Relaxed surfaces of BHf2Te2Tl (P-3m1)

Miller indices refer to the conventional cell with roughly a = 3.6 Å, c = 11.9 Å. A slab's termination, or an adsorbate's site, needn't be the most stable one. Unless it was free, the lattice is the bulk crystal's, which may come from another functional.

A (0001) slab (2 B, 4 Hf, 4 Te and 2 Tl atoms), relaxed in r2SCAN+rVV10:
12
Lattice="3.5831 0 0 0 6.2061 0 0 0 27.6473" pbc="T T F"
Tl 0 0.098 8.14
Te 0 2.092 10.545
Te 1.792 5.156 10.54
Hf 1.792 1.036 12.554
Hf 0 4.138 12.57
B 0 0 13.824
B 1.792 3.103 13.824
Hf 0 2.067 15.093
Hf 1.792 5.171 15.077
Te 1.792 1.011 17.103
Te 0 4.153 17.107
Tl 1.792 3.005 19.508

A (0001) slab (1 B, 2 Hf, 2 Te and 1 Tl atoms), relaxed in r2SCAN+rVV10 with the first 3 atoms held:
6
Lattice="3.5831 0 0 -1.7916 3.1031 0 0 0 24.6276" pbc="T T F"
Te 0 2.069 10.52
Hf 1.792 1.034 12.551
B 0 0 13.824
Tl 0 0 7.709
Hf 0 2.069 15.105
Te 1.792 1.034 17.168
